Relaxed structures: I4/m Ti5Se4(110) on Fm-3m CaO(100)

2 cells of Ti5Se4(110) on 4 of CaO(100), with [001] along [011]; the film is strained by −0.8% and −2.7% in the plane and +1.2% along its normal. The learned potential PET-MAD placed the film on the substrate, for up to three pairs of terminations. DFT then relaxed up to 6 Å on each side of the interface, with the rest of the substrate held and the rest of the film rigid, and the same atoms of each slab alone.

The interface (32 Ca, 32 O, 16 Se and 20 Ti atoms), relaxed in r2SCAN+rVV10:
100
Lattice="3.3892 0 0 0 13.5567 0 0 0 44.8" pbc="T T F"
Ca 1.695 1.692 7.085
O 3.389 3.386 7.116
Ca 1.695 5.081 7.085
O 3.389 6.775 7.116
Ca 1.695 8.47 7.085
O 3.389 10.165 7.116
Ca 1.695 11.859 7.085
O 3.389 13.554 7.116
Ca 0.001 -0.001 9.451
O 1.694 1.694 9.461
Ca 0.001 3.388 9.451
O 1.694 5.084 9.461
Ca 0.001 6.777 9.451
O 1.694 8.473 9.461
Ca 0.001 10.166 9.451
O 1.694 11.862 9.461
O 0 0 11.843
Ca 1.695 1.695 11.843
O 0 3.389 11.843
Ca 1.695 5.084 11.843
O 0 6.778 11.843
Ca 1.695 8.473 11.843
O 0 10.167 11.843
Ca 1.695 11.862 11.843
Ca 0 0 14.239
O 1.695 1.695 14.239
Ca 0 3.389 14.239
O 1.695 5.084 14.239
Ca 0 6.778 14.239
O 1.695 8.473 14.239
Ca 0 10.167 14.239
O 1.695 11.862 14.239
O 0 0 16.636
Ca 1.695 1.695 16.636
O 0 3.389 16.636
Ca 1.695 5.084 16.636
O 0 6.778 16.636
Ca 1.695 8.473 16.636
O 0 10.167 16.636
Ca 1.695 11.862 16.636
Ca 0 0 19.032
O 1.695 1.695 19.032
Ca 0 3.389 19.032
O 1.695 5.084 19.032
Ca 0 6.778 19.032
O 1.695 8.473 19.032
Ca 0 10.167 19.032
O 1.695 11.862 19.032
O 0.04 0.043 21.446
Ca 1.745 1.679 21.434
O 0.027 3.351 21.42
Ca 1.684 5.11 21.386
O 3.351 6.822 21.446
Ca 1.646 8.457 21.433
O 3.364 10.129 21.42
Ca 1.707 11.888 21.386
O 1.679 5.1 23.607
O 1.713 11.878 23.607
Ca 0.057 3.49 23.753
Ca 3.336 10.27 23.752
Ca 3.269 6.672 23.936
Ca 0.125 13.451 23.936
O 1.998 1.677 24.15
O 1.394 8.456 24.151
Ti 2.324 1.847 26.25
Ti 1.073 8.625 26.248
Se 0.716 3.768 26.461
Se 2.682 10.546 26.461
Se 0.714 0.08 27.039
Se 2.683 6.859 27.038
Ti 2.484 4.531 28.246
Ti 0.914 11.309 28.247
Ti 0.751 2.287 28.609
Ti 2.646 9.066 28.609
Ti 2.474 0.097 29.012
Ti 0.923 6.875 29.012
Se 0.802 4.539 30.161
Se 2.595 11.317 30.162
Ti 2.501 2.729 30.847
Ti 0.897 9.508 30.847
Se 0.802 0.807 30.86
Se 2.596 7.585 30.86
Se 2.546 3.674 33.245
Se 0.851 10.452 33.245
Ti 0.852 1.752 33.267
Ti 2.546 8.53 33.267
Se 0.852 6.722 34.009
Se 2.546 13.5 34.009
Ti 0.851 4.387 35.069
Ti 2.545 11.165 35.069
Ti 2.547 2.186 35.482
Ti 0.853 8.964 35.482
Ti 2.547 6.736 35.965
Ti 0.852 13.514 35.965
Se 2.546 4.43 37.031
Se 0.851 11.208 37.031
Ti 0.851 2.599 37.496
Ti 2.545 9.377 37.496
Se 2.546 0.725 37.77
Se 0.852 7.503 37.77

The strained slab of I4/m Ti5Se4(110) alone (16 Se and 20 Ti atoms), relaxed in r2SCAN+rVV10:
36
Lattice="3.3892 0 0 0 13.5567 0 0 0 25.6" pbc="T T F"
Se 0.856 3.725 7.085
Se 2.55 10.504 7.085
Ti 2.55 1.847 7.33
Ti 0.856 8.625 7.33
Se 0.856 0.029 7.82
Se 2.55 6.807 7.82
Ti 2.55 4.506 8.898
Ti 0.856 11.285 8.898
Ti 0.856 2.268 9.365
Ti 2.55 9.046 9.365
Ti 2.55 0.053 9.775
Ti 0.856 6.831 9.775
Se 0.856 4.515 10.841
Se 2.55 11.293 10.841
Se 0.856 0.789 11.607
Ti 2.551 2.717 11.568
Se 2.55 7.567 11.607
Ti 0.856 9.495 11.568
Ti 0.857 1.796 13.987
Se 2.551 3.718 13.965
Ti 2.552 8.574 13.987
Se 0.857 10.497 13.965
Se 0.857 6.766 14.729
Se 2.552 13.545 14.729
Ti 0.856 4.431 15.788
Ti 2.551 11.209 15.788
Ti 2.553 2.23 16.202
Ti 0.858 9.008 16.202
Ti 0.858 0.001 16.685
Ti 2.552 6.78 16.685
Se 2.551 4.474 17.751
Se 0.857 11.252 17.751
Ti 0.856 2.643 18.216
Ti 2.551 9.421 18.216
Se 2.552 0.769 18.49
Se 0.857 7.548 18.49
